Relaxed structures: Sc3RuGa2Al3

In Sc3RuGa2Al3, one Ga atom in 6 was replaced by Zn, Cd or Sn. All runs used one cell of 27 atoms, in which the atoms and the lattice relaxed.

Sc3RuGa2Al3 (P31m), relaxed in r2SCAN+SOC:
{"group": "P31m", "cell": {"a": 6.635, "c": 4.147}, "sites": [["Al", "3c", 0, 0.2353, 0.4999], ["Ga", "2b", "1/3", "2/3", 0.5001], ["Ru", "1a", 0, 0, 0.9995], ["Sc", "3c", 0, 0.5809, 0.0002]]}

Sc3RuGa2Al3 (P31m), relaxed in HSE06:
{"group": "P31m", "cell": {"a": 6.643, "c": 4.151}, "sites": [["Al", "3c", 0, 0.2343, 0.5003], ["Ga", "2b", "1/3", "2/3", 0.4998], ["Ru", "1a", 0, 0, 0.0007], ["Sc", "3c", 0, 0.5825, 0.9996]]}

Zn substituting for Ga in Sc3RuGa2Al3 (P31m), 1 in 6, relaxed in r2SCAN:
{"group": "R3", "cell": {"a": 11.492, "c": 12.436}, "sites": [["Al", "9b", 0.1565, 0.4121, 0.4999], ["Al", "9b", 0.1569, 0.412, 0.1671], ["Al", "9b", 0.1579, 0.4135, 0.8331], ["Ga", "3a", 0, 0, 0.4999], ["Ga", "3a", 0, 0, 0.8335], ["Ga", "9b", 0.0003, 0.6667, 0.8333], ["Ru", "9b", 0, 0.3338, 0.6668], ["Sc", "9b", 0.0541, 0.8604, 0.6666], ["Sc", "9b", 0.0542, 0.86, 0.3339], ["Sc", "9b", 0.0546, 0.86, 0.9992], ["Zn", "3a", 0, 0, 0.1666]]}

Zn substituting for Ga in Sc3RuGa2Al3 (P31m), 1 in 6, relaxed in PBEsol:
{"group": "R3", "cell": {"a": 11.444, "c": 12.327}, "sites": [["Al", "9b", 0.1572, 0.4124, 0.1666], ["Al", "9b", 0.1577, 0.4124, 0.8338], ["Al", "9b", 0.1588, 0.4143, 0.4998], ["Ga", "3a", 0, 0, 0.1664], ["Ga", "3a", 0, 0, 0.5003], ["Ga", "9b", 0.0002, 0.6668, 0.5], ["Ru", "9b", 0.0005, 0.3334, 0.6668], ["Sc", "9b", 0.0543, 0.8606, 0.3333], ["Sc", "9b", 0.0544, 0.86, 0.0005], ["Sc", "9b", 0.0547, 0.8601, 0.6659], ["Zn", "3a", 0, 0, 0.8333]]}

Zn substituting for Ga in Sc3RuGa2Al3 (P31m), 1 in 6, relaxed in r2SCAN+SOC:
{"group": "R3", "cell": {"a": 11.495, "c": 12.429}, "sites": [["Al", "9b", 0.1566, 0.4122, 0.4998], ["Al", "9b", 0.1569, 0.412, 0.1672], ["Al", "9b", 0.1578, 0.4134, 0.833], ["Ga", "3a", 0, 0, 0.5], ["Ga", "3a", 0, 0, 0.8335], ["Ga", "9b", 0, 0.667, 0.1667], ["Ru", "9b", 0.0005, 0.3333, 0], ["Sc", "9b", 0.0539, 0.8603, 0.6667], ["Sc", "9b", 0.054, 0.8598, 0.3341], ["Sc", "9b", 0.0543, 0.8598, 0.9991], ["Zn", "3a", 0, 0, 0.1666]]}

Zn substituting for Ga in Sc3RuGa2Al3 (P31m), 1 in 6, relaxed in HSE06:
{"group": "R3", "cell": {"a": 11.523, "c": 12.429}, "sites": [["Al", "9b", 0.1561, 0.4119, 0.1665], ["Al", "9b", 0.1562, 0.4117, 0.834], ["Al", "9b", 0.1566, 0.4121, 0.4996], ["Ga", "3a", 0, 0, 0.1667], ["Ga", "3a", 0, 0, 0.5001], ["Ga", "9b", 0.0002, 0.6674, 0.8333], ["Ru", "9b", 0.0001, 0.3341, 0.3335], ["Sc", "9b", 0.0551, 0.8608, 0.3333], ["Sc", "9b", 0.0552, 0.8601, 0.0012], ["Sc", "9b", 0.0558, 0.8601, 0.6652], ["Zn", "3a", 0, 0, 0.8333]]}

Cd substituting for Ga in Sc3RuGa2Al3 (P31m), 1 in 6, relaxed in r2SCAN:
{"group": "R3", "cell": {"a": 11.56, "c": 12.478}, "sites": [["Al", "9b", 0.153, 0.4051, 0.4992], ["Al", "9b", 0.1564, 0.412, 0.8336], ["Al", "9b", 0.1582, 0.4118, 0.167], ["Cd", "3a", 0, 0, 0.8332], ["Ga", "3a", 0, 0, 0.1665], ["Ga", "3a", 0, 0, 0.5005], ["Ga", "9b", 0.0008, 0.6685, 0.8334], ["Ru", "9b", 0.001, 0.3337, 0.0001], ["Sc", "9b", 0.0537, 0.8608, 0.3333], ["Sc", "9b", 0.0562, 0.8582, 0.004], ["Sc", "9b", 0.0571, 0.8585, 0.6627]]}

Cd substituting for Ga in Sc3RuGa2Al3 (P31m), 1 in 6, relaxed in PBEsol:
{"group": "R3", "cell": {"a": 11.511, "c": 12.364}, "sites": [["Al", "9b", 0.1541, 0.4061, 0.4993], ["Al", "9b", 0.1573, 0.4125, 0.8333], ["Al", "9b", 0.1589, 0.4121, 0.1672], ["Cd", "3a", 0, 0, 0.8331], ["Ga", "3a", 0, 0, 0.1662], ["Ga", "3a", 0, 0, 0.5008], ["Ga", "9b", 0.0008, 0.6682, 0.8334], ["Ru", "9b", 0.0014, 0.3339, 0.0001], ["Sc", "9b", 0.0538, 0.8609, 0.3333], ["Sc", "9b", 0.0564, 0.8582, 0.0036], ["Sc", "9b", 0.0574, 0.8585, 0.663]]}

Cd substituting for Ga in Sc3RuGa2Al3 (P31m), 1 in 6, relaxed in r2SCAN+SOC:
{"group": "R3", "cell": {"a": 11.559, "c": 12.477}, "sites": [["Al", "9b", 0.1529, 0.405, 0.8325], ["Al", "9b", 0.1564, 0.4121, 0.1669], ["Al", "9b", 0.1583, 0.4118, 0.5003], ["Cd", "3a", 0, 0, 0.1665], ["Ga", "3a", 0, 0, 0.5], ["Ga", "3a", 0, 0, 0.8338], ["Ga", "9b", 0.0009, 0.6686, 0.1668], ["Ru", "9b", 0.0011, 0.3338, 0.3333], ["Sc", "9b", 0.0535, 0.8607, 0.6667], ["Sc", "9b", 0.0562, 0.8582, 0.3375], ["Sc", "9b", 0.0569, 0.8583, 0.9959]]}

Cd substituting for Ga in Sc3RuGa2Al3 (P31m), 1 in 6, relaxed in HSE06:
{"group": "R3", "cell": {"a": 11.584, "c": 12.474}, "sites": [["Al", "9b", 0.1519, 0.4045, 0.499], ["Al", "9b", 0.1558, 0.4118, 0.8338], ["Al", "9b", 0.1579, 0.4115, 0.167], ["Cd", "3a", 0, 0, 0.8332], ["Ga", "3a", 0, 0, 0.1668], ["Ga", "3a", 0, 0, 0.5003], ["Ga", "9b", 0.0009, 0.669, 0.8335], ["Ru", "9b", 0.0006, 0.3334, 0], ["Sc", "9b", 0.0547, 0.8611, 0.3333], ["Sc", "9b", 0.0572, 0.8585, 0.0045], ["Sc", "9b", 0.0585, 0.8588, 0.6622]]}

Sn substituting for Ga in Sc3RuGa2Al3 (P31m), 1 in 6, relaxed in r2SCAN:
{"group": "R3", "cell": {"a": 11.566, "c": 12.506}, "sites": [["Al", "9b", 0.1507, 0.4014, 0.8331], ["Al", "9b", 0.1561, 0.4117, 0.1662], ["Al", "9b", 0.1591, 0.411, 0.5007], ["Ga", "3a", 0, 0, 0.4999], ["Ga", "3a", 0, 0, 0.8334], ["Ga", "9b", 0.0004, 0.6657, 0.8333], ["Ru", "9b", 0.002, 0.3348, 0.3334], ["Sc", "9b", 0.0535, 0.8606, 0.6665], ["Sc", "9b", 0.0564, 0.8583, 0.3366], ["Sc", "9b", 0.0565, 0.8584, 0.9968], ["Sn", "3a", 0, 0, 0.1667]]}

Sn substituting for Ga in Sc3RuGa2Al3 (P31m), 1 in 6, relaxed in PBEsol:
{"group": "R3", "cell": {"a": 11.508, "c": 12.407}, "sites": [["Al", "9b", 0.1515, 0.4016, 0.4998], ["Al", "9b", 0.1568, 0.412, 0.8328], ["Al", "9b", 0.1599, 0.4113, 0.1675], ["Ga", "3a", 0, 0, 0.1665], ["Ga", "3a", 0, 0, 0.5001], ["Ga", "9b", 0.0004, 0.6655, 0.5], ["Ru", "9b", 0.0021, 0.3349, 0.0001], ["Sc", "9b", 0.0534, 0.8605, 0.3331], ["Sc", "9b", 0.0563, 0.8583, 0.0031], ["Sc", "9b", 0.0564, 0.8584, 0.6636], ["Sn", "3a", 0, 0, 0.8333]]}

Sn substituting for Ga in Sc3RuGa2Al3 (P31m), 1 in 6, relaxed in r2SCAN+SOC:
{"group": "R3", "cell": {"a": 11.564, "c": 12.505}, "sites": [["Al", "9b", 0.1507, 0.4015, 0.8331], ["Al", "9b", 0.1561, 0.4116, 0.1662], ["Al", "9b", 0.1591, 0.411, 0.5007], ["Ga", "3a", 0, 0, 0.4999], ["Ga", "3a", 0, 0, 0.8335], ["Ga", "9b", 0.0004, 0.6657, 0.8334], ["Ru", "9b", 0.002, 0.3347, 0.3335], ["Sc", "9b", 0.0535, 0.8606, 0.6664], ["Sc", "9b", 0.0563, 0.8582, 0.3366], ["Sc", "9b", 0.0564, 0.8584, 0.9968], ["Sn", "3a", 0, 0, 0.1667]]}

Sn substituting for Ga in Sc3RuGa2Al3 (P31m), 1 in 6, relaxed in HSE06:
{"group": "R3", "cell": {"a": 11.581, "c": 12.499}, "sites": [["Al", "9b", 0.1502, 0.4017, 0.4998], ["Al", "9b", 0.1556, 0.4114, 0.8328], ["Al", "9b", 0.1584, 0.4105, 0.1674], ["Ga", "3a", 0, 0, 0.1664], ["Ga", "3a", 0, 0, 0.5002], ["Ga", "9b", 0.0005, 0.6658, 0.5], ["Ru", "9b", 0.002, 0.3348, 0.0001], ["Sc", "9b", 0.0547, 0.8612, 0.3332], ["Sc", "9b", 0.0575, 0.859, 0.0029], ["Sc", "9b", 0.0576, 0.8592, 0.6638], ["Sn", "3a", 0, 0, 0.8333]]}
